Relaxed structures from a DFT study of interstitial H near the interface of amorphous Al2O3 on amorphous InGa3Zn2O8

They can include metastable forms and reference structures, such as a clean host or a free molecule. Learned potentials proposed many of the starting structures, and made any amorphous part.

A periodic cell (Al104Ga60HIn20O316Zn40, charge -1), relaxed in HSE06:
541
Lattice="11 11 0 -11 11 0 0 0 25.3497" pbc="T T T"
O 7.847 9.332 0.229
O -3.186 9.359 0.237
Ga -2.683 14.899 0.196
Ga -2.654 3.97 0.288
O 0.258 9.916 0.278
O 0.269 20.865 0.29
In 2.507 3.876 0.387
In 2.516 14.878 0.38
Zn -3.766 11.255 0.549
O -5.406 7.172 0.733
O 5.575 7.172 0.675
Zn 7.512 11.273 0.704
Zn -7.41 11.679 0.656
Zn 3.576 11.682 0.667
Ga -1.452 9.114 0.945
Ga -5.486 16.217 0.928
Ga -1.433 20.06 0.929
Ga 3.421 7.319 0.965
Ga 5.52 16.221 0.951
Ga 3.414 18.304 0.992
O 3.658 5.452 1.111
O 3.664 16.439 1.127
O -2.101 16.475 1.117
O -2.078 5.509 1.216
In -0.044 6.187 1.217
O 1.495 7.711 1.163
O -5.203 14.181 1.176
O 5.783 14.161 1.208
In -0.064 17.168 1.222
O 1.493 18.69 1.179
O -2.052 2.865 1.645
O -2.036 13.859 1.591
Zn -0.095 13.888 1.649
Zn -0.096 2.851 1.691
O 3.264 10.129 1.748
O 0.328 12.006 1.73
O -8.039 13.288 1.673
O 2.957 13.303 1.671
O 0.325 0.959 1.757
O -7.726 10.126 1.752
Zn -9.565 9.673 1.892
Zn 1.425 9.675 1.879
O -2.028 10.511 2.18
O 8.965 10.509 2.153
O 6.273 11.338 2.21
O -4.767 11.352 2.206
O 0.704 4.479 2.348
O -1.128 7.807 2.331
O -1.143 18.769 2.331
O 0.698 15.489 2.355
Ga -4.959 13.108 2.605
Ga 6.045 13.084 2.626
O 3.91 7.814 2.739
Zn -2.731 17.392 2.747
O -5.034 5.497 2.79
Zn -2.687 6.446 2.823
O -7.093 7.807 2.753
O -5.037 16.51 2.768
O -3.776 8.006 3.113
O 7.222 7.986 3.091
Ga -0.72 11.385 3.12
Ga 10.273 11.354 3.149
Zn -2.358 3.706 3.303
Ga -5.406 7.279 3.299
Ga 5.586 7.282 3.311
Zn -2.332 14.668 3.267
Ga -7.155 9.892 3.461
Ga 3.837 9.883 3.455
In -3.717 10.017 3.461
In 7.276 9.987 3.482
Ga -8.185 13.015 3.454
Ga 2.818 13.021 3.454
O 0.381 9.847 3.591
O 0.364 20.813 3.598
O 0.938 6.736 3.901
O -3.731 13.44 3.943
O -6.356 13.548 3.852
O 4.646 13.539 3.862
Zn -6.245 15.578 3.898
Zn 4.76 15.571 3.918
O 0.946 17.73 3.921
Ga -0.292 8.096 3.961
O 7.265 13.443 3.966
Ga -0.308 19.061 3.965
Ga 1.243 4.824 4.072
O 2.87 11.365 4.149
Ga 1.243 15.824 4.082
O -8.143 11.361 4.153
O -0.997 1.8 4.308
Zn 2.792 7.138 4.29
O -1.005 12.82 4.29
O -2.326 16.233 4.298
Zn 2.8 18.137 4.311
O -2.33 5.252 4.352
O 5.404 9.742 4.389
O -5.587 9.761 4.391
O 1.75 2.958 4.572
O 1.748 13.957 4.571
O 3.087 5.21 4.662
O 3.089 16.204 4.679
O -8.049 8.922 5.02
O 2.943 8.919 5.014
O -2.412 10.668 4.98
O 8.605 10.655 4.963
O -5.884 7.214 5.136
O 5.112 7.209 5.141
Zn -9.416 10.329 5.117
Zn 1.591 10.347 5.116
Ga -2.704 12.512 5.216
Ga 8.301 12.505 5.223
O -0.973 8.029 5.636
Ga -5.528 13.46 5.554
Ga 5.479 13.45 5.564
O -5.104 15.266 5.614
O 5.892 15.257 5.638
O -0.99 19.01 5.639
O 0.509 4.695 5.817
O 0.512 15.691 5.828
Zn -0.306 2.902 5.866
Zn -0.302 13.899 5.863
Ga -6.39 8.848 5.959
Ga 4.594 8.841 5.962
O 6.635 12.147 6.125
O -4.369 12.171 6.129
In -3.211 4.973 6.249
In -3.198 15.969 6.204
Zn 4.796 5.856 6.418
Zn 4.794 16.869 6.417
O -2.251 2.843 6.513
In 2.43 3.866 6.507
O -2.251 13.85 6.504
In 2.436 14.864 6.513
Zn -0.265 6.338 6.58
Zn -0.261 17.333 6.592
In -1.895 9.572 6.716
In 9.11 9.565 6.717
O 0.578 10.3 6.704
O 4.04 13.44 6.738
O -6.959 13.451 6.734
O 0.569 21.291 6.705
O -6.466 10.435 6.987
O 4.532 10.428 6.987
O -3.914 9.178 7.246
O 7.09 9.169 7.241
Ga -4.7 10.822 7.378
Ga 6.298 10.809 7.386
O 0.956 2.476 7.454
O -1.812 5.721 7.488
O 1.317 7.065 7.476
O 0.96 13.474 7.454
O -1.824 16.715 7.47
O 1.321 18.062 7.481
O 3.608 5.09 7.734
O -4.701 6.021 7.657
O 3.62 16.088 7.74
O -4.701 17.006 7.658
O -6.783 8.042 7.778
O 4.214 8.037 7.779
Ga 0.85 8.755 7.782
Zn -9.512 11.6 7.772
Zn 1.497 11.602 7.773
Ga 0.852 19.751 7.79
O -2.138 11.259 8.108
O 8.861 11.251 8.107
Ga -6.565 12.924 8.442
Ga 4.438 12.92 8.447
O -0.89 8.839 8.476
In -2.959 13.215 8.495
In 8.044 13.21 8.5
O -0.889 19.834 8.479
Zn 2.854 6.692 8.704
Ga -7.14 9.778 8.659
Ga 3.859 9.773 8.662
O -4.883 12.167 8.703
O 6.12 12.164 8.702
Zn 2.864 17.697 8.708
In -4.829 7.829 8.785
In 6.171 7.82 8.778
O -8.962 9.522 8.914
O 2.036 9.517 8.914
O -7.854 11.734 8.874
O 3.151 11.728 8.881
Ga 5.439 15.833 8.941
O -3.88 3.993 9.038
Ga -5.554 15.831 8.951
O -3.879 14.988 9.068
Ga 0.374 2.746 9.223
Ga 0.373 13.744 9.222
Zn -2.223 16.127 9.243
Zn -2.215 5.123 9.255
O -1.345 14.221 9.543
O -1.345 3.221 9.552
O -5.529 9.703 9.633
O 5.477 9.701 9.624
O -6.52 14.302 9.648
O 0.26 0.879 9.707
O 0.261 11.879 9.711
O 4.485 14.298 9.651
Ga -1.406 10.958 9.815
Ga 9.596 10.954 9.813
O 1.598 3.962 9.864
Ga -1.505 7.918 9.931
O 1.601 14.957 9.862
Ga -1.508 18.916 9.934
O -6.14 6.296 9.969
O 4.862 6.294 9.973
O -3.225 7.328 9.98
O -3.227 18.323 9.978
O -0.952 6.242 10.399
Zn 1.934 11.044 10.363
Zn -9.062 11.051 10.365
O -0.949 17.239 10.381
O 2.09 6.907 10.638
Zn 6.298 11.246 10.564
Zn -4.709 11.25 10.566
O -2.782 12.029 10.581
O 8.221 12.028 10.578
O 2.089 17.911 10.635
Ga 3.08 3.353 10.836
Ga 3.081 14.35 10.835
O -1.205 9.485 10.998
O -1.209 20.484 10.998
In 0.715 5.399 11.219
In 0.716 16.402 11.209
O -8.013 9.796 11.34
O 2.987 9.792 11.338
O -8.549 12.748 11.508
O 2.454 12.744 11.511
In -1.822 2.605 11.701
In -1.832 13.613 11.694
Zn -3.138 6.318 11.751
Ga 4.451 6.36 11.774
Zn -3.155 17.323 11.752
Ga 4.458 17.36 11.772
Ga 2.199 8.274 11.9
Ga 2.203 19.276 11.899
O 3.583 15.66 12.045
O -0.001 3.551 12.093
O -2.802 4.451 12.141
O 3.578 4.661 12.051
O -5.671 12.025 12.073
O 5.34 12.02 12.074
O -0.015 14.56 12.08
O -2.812 15.46 12.141
O -4.905 6.912 12.416
O 6.082 6.919 12.425
Zn -7.309 11.144 12.536
Zn 3.701 11.144 12.525
O -0.688 1.061 12.82
Ga 1.088 1.542 12.8
O -0.684 12.065 12.819
Ga 1.096 12.524 12.805
Ga -1.13 9.114 12.858
Ga -1.134 20.114 12.859
O 3.502 7.465 12.979
O -2.482 7.852 12.971
O 0.639 8.335 13.003
O 3.511 18.466 12.974
O -2.494 18.859 12.968
O 0.636 19.332 12.995
O 0.658 5.664 13.312
O 0.67 16.659 13.304
Ga -4.796 12.866 13.412
Ga 6.213 12.852 13.421
Ga -4.239 8.248 13.544
O -9.01 11.061 13.515
O 2.012 11.055 13.523
Ga 6.752 8.247 13.559
O -2.952 13.109 13.611
O 8.053 13.099 13.62
O -4.996 14.671 13.698
O 6.019 14.662 13.693
Al -3.15 4.092 13.835
Zn 4.123 4.142 13.794
O -4.411 10.041 13.783
O 6.575 10.039 13.803
Al -3.162 15.099 13.834
Zn 4.143 15.132 13.777
Al 0.18 4.072 13.874
Al 0.169 15.07 13.853
O 1.405 2.794 14.042
O 1.395 13.795 14.032
Al 0.727 7.079 14.296
Al 0.725 18.075 14.286
O -1.266 10.036 14.445
O 9.734 10.032 14.448
O -1.452 4.014 14.595
Ga 9.467 11.949 14.586
Ga -1.532 11.954 14.58
O -1.455 15.024 14.591
O -3.47 5.615 14.792
Al -7.228 7.509 14.816
Al 3.765 7.501 14.814
O -3.483 16.62 14.79
O 4.225 5.716 15.035
O 4.232 16.714 15.012
O -5.202 7.618 15.088
O 5.782 7.622 15.108
O -7.581 9.312 15.08
O 3.423 9.287 15.126
O -5.455 12.368 15.119
O 5.542 12.364 15.128
Al -8.945 10.485 15.151
Al 2.081 10.484 15.161
O 2.122 6.821 15.282
Al 6.498 10.844 15.34
Al -4.491 10.851 15.316
O 2.124 17.826 15.268
O -0.644 18.295 15.337
O -0.636 7.306 15.358
O 3.332 3.451 15.535
O 3.341 14.446 15.514
Al -5.092 5.797 15.615
Al -5.098 16.804 15.636
Al -2.203 6.517 15.739
Al -2.21 17.511 15.736
Al 1.531 2.53 15.825
O 0.849 4.311 15.833
Al 1.531 13.53 15.81
O 0.866 15.312 15.841
Al 2.566 16.148 15.85
O -0.414 1.916 15.877
Al 2.553 5.15 15.892
O -2.903 11.393 15.908
O 8.092 11.387 15.918
O -0.413 12.923 15.873
Al -1.005 9.028 15.959
O 0.739 9.679 16.027
O -8.658 11.969 16.05
O 2.362 11.979 16.045
Al -1.005 20.007 15.957
O 0.731 20.658 16.03
O -2.698 8.239 16.082
O -2.696 19.237 16.08
Al -6.155 13.716 16.169
Al 4.845 13.711 16.169
Al -1.11 3.574 16.379
Al -1.13 14.58 16.373
O -5.215 9.808 16.508
O 5.777 9.803 16.537
O -5.123 15.144 16.488
O 5.882 15.136 16.471
Al -4.365 8.224 16.731
Al 6.643 8.226 16.748
Al -6.877 9.362 16.724
Al 4.122 9.327 16.781
O -1.925 5.191 16.921
O -1.932 16.197 16.921
O -2.811 2.883 16.969
O -6.885 7.651 16.998
O -2.826 13.887 16.955
O 4.124 7.627 17.097
O -4.24 6.38 17.16
O -4.221 17.392 17.166
Al -3.599 4.431 17.351
Al -3.598 15.44 17.36
Al -2.945 12.227 17.477
Al 8.066 12.221 17.484
O 2.641 5.301 17.637
O -8.031 10.203 17.624
O 2.976 10.23 17.637
O -6.583 12.95 17.649
O 2.66 16.317 17.593
O 4.426 12.977 17.673
O 1.649 2.591 17.776
Al 1.239 9.661 17.756
O 1.655 13.598 17.753
Al 1.223 20.635 17.761
Al -8.213 12.038 17.911
Al 2.801 12.059 17.911
O -0.727 9.175 18.044
Al 2.957 17.984 18.143
O -0.715 20.131 18.08
O -0.555 3.505 18.204
Al 2.951 6.954 18.236
O 1.505 7.991 18.216
O -0.567 14.498 18.177
O 1.501 18.973 18.238
O -4.362 11.604 18.324
O 6.642 11.624 18.34
Al 1.301 15.353 18.35
Al 1.307 4.348 18.447
Al 0.043 1.819 18.541
O -4.087 8.536 18.459
O 6.961 8.558 18.464
O -1.534 11.849 18.468
O 9.474 11.832 18.479
Al 0.031 12.833 18.507
O 0.248 5.783 18.64
O -9.994 11.219 18.574
O 0.998 11.247 18.567
O 0.232 16.745 18.596
Al -1.427 5.102 18.903
Al -3.659 6.841 18.914
Al -0.171 7.51 18.855
Al -3.637 17.855 18.932
O -1.91 6.904 18.97
Al -1.43 16.081 18.951
Al -0.138 18.45 18.958
O -3.38 4.808 19.065
O -3.371 15.816 19.07
O -1.889 17.89 19.075
Al -5.749 12.562 19.195
Al 5.26 12.57 19.221
Al -1.438 10.286 19.332
Al 9.555 10.256 19.329
Al -4.527 10.066 19.389
Al 6.469 10.059 19.403
O 4.801 9.359 19.634
O -7.477 11.933 19.634
O -6.18 9.359 19.65
O 3.519 11.961 19.661
O 3.595 17.789 19.754
O 3.515 6.749 19.875
O -4.897 6.453 20.127
O 6.068 6.476 20.061
O -4.877 13.908 20.054
O 6.108 13.919 20.142
O 2.014 15.259 20.062
O 0.581 1.881 20.247
O 1.927 4.239 20.158
O -2.932 10.071 20.201
O 8.065 10.09 20.224
O 0.594 12.954 20.215
Al -9.923 11.142 20.482
Al 1.075 11.215 20.465
Al -4.783 15.714 20.485
Al -4.683 4.706 20.551
O -1.127 4.836 20.636
Al -5.98 7.841 20.639
O 0.124 7.774 20.575
Al 4.959 7.814 20.627
O -8.783 9.745 20.598
O 2.183 9.809 20.567
O -5.189 11.478 20.633
O 5.824 11.474 20.632
Al -7.111 10.495 20.66
Al 3.879 10.488 20.669
O -1.112 15.707 20.673
O 0.297 18.495 20.676
O -0.491 10.443 20.774
Al 3.074 16.502 20.818
O -0.459 21.286 20.75
Al 2.984 5.443 21.048
Al 1.426 14.056 21.242
Al 1.335 3.023 21.323
O 4.565 4.575 21.257
Al -0.04 6.142 21.343
O 4.499 15.606 21.396
Al 1.769 8.249 21.487
Al 6.702 12.827 21.492
Al -4.399 12.893 21.479
Al 0.149 16.825 21.533
Al 1.833 19.143 21.534
O -4.662 8.639 21.609
O 6.309 8.619 21.579
O 1.676 6.426 21.791
O -7.308 8.148 21.884
O 3.638 8.259 21.875
Al -3.291 9.605 21.877
Al 7.689 9.563 21.878
O 1.91 17.24 21.911
O -3.631 4.84 22.043
O 8.385 13.311 22.01
O -2.701 13.365 21.971
O -3.72 15.905 21.997
Al -2.059 15.225 22.128
Al -1.852 4.168 22.168
O -8.266 13.317 22.214
O 2.799 13.469 22.249
O -9.934 11.333 22.287
O 1.099 11.468 22.259
O 0.123 3.646 22.415
O 0.525 14.994 22.391
O -7.003 10.876 22.481
O 4.002 10.953 22.474
H 2.727 4.618 22.648
Al -0.298 10.244 22.581
Al -6.968 14.512 22.646
Al -0.294 21.136 22.58
O -1.11 6.122 22.729
O -1.815 9.096 22.718
Al 4.253 14.393 22.66
O -1.825 20.034 22.7
O -5.392 13.505 22.813
O -1.116 17.029 22.768
O -3.803 11.094 22.873
O 7.195 11.075 22.855
O 5.734 13.447 22.853
O 0.884 8.902 23.027
Al -8.45 11.759 23.031
Al 2.574 11.847 23.037
O 0.897 19.786 23.04
O 5.047 6.42 23.349
Al -4.284 5.729 23.437
O -5.853 6.381 23.435
Al -4.389 16.769 23.393
Al -6.703 7.87 23.485
Al 4.263 7.944 23.461
Al -5.535 10.76 23.478
Al 5.461 10.812 23.509
Al 8.522 12.304 23.481
Al -2.492 12.386 23.452
Al -1.691 18.457 23.54
Al -1.677 7.516 23.552
O 10.019 11.426 23.896
O -0.978 11.515 23.86
O -1.687 14.77 23.924
O -1.725 3.885 24.047
O -3.372 18.106 24
Al 0.041 3.904 24.11
O -3.325 7.1 24.053
O -5.552 9.116 24.145
O 5.446 9.151 24.133
Al 0.073 14.981 24.054
O 4.12 14.474 24.419
O -6.931 14.392 24.455
O 2.938 8.035 24.623
O 2.957 18.978 24.633
O -8.852 11.516 24.697
O 2.142 11.567 24.686
Al -5.277 13.597 24.699
Al 1.105 8.419 24.763
O -3.448 12.951 24.837
Al 5.783 13.575 24.776
O -4.35 15.598 24.79
Al 1.119 19.36 24.781
O -4.318 4.578 24.857
O -5.758 11.798 24.908
O 5.164 11.853 24.901
O 7.585 12.863 24.88
O 0.938 5.113 25.003
O -0.673 7.731 24.995
Al 6.631 8.178 25.037
O 0.958 16.155 25.008
O -0.684 18.691 24.987
O 0.536 2.553 25.119
Al -4.366 8.154 25.055
O 0.563 13.612 25.063
Al 0.433 0.716 25.231
Al 0.43 11.767 25.217
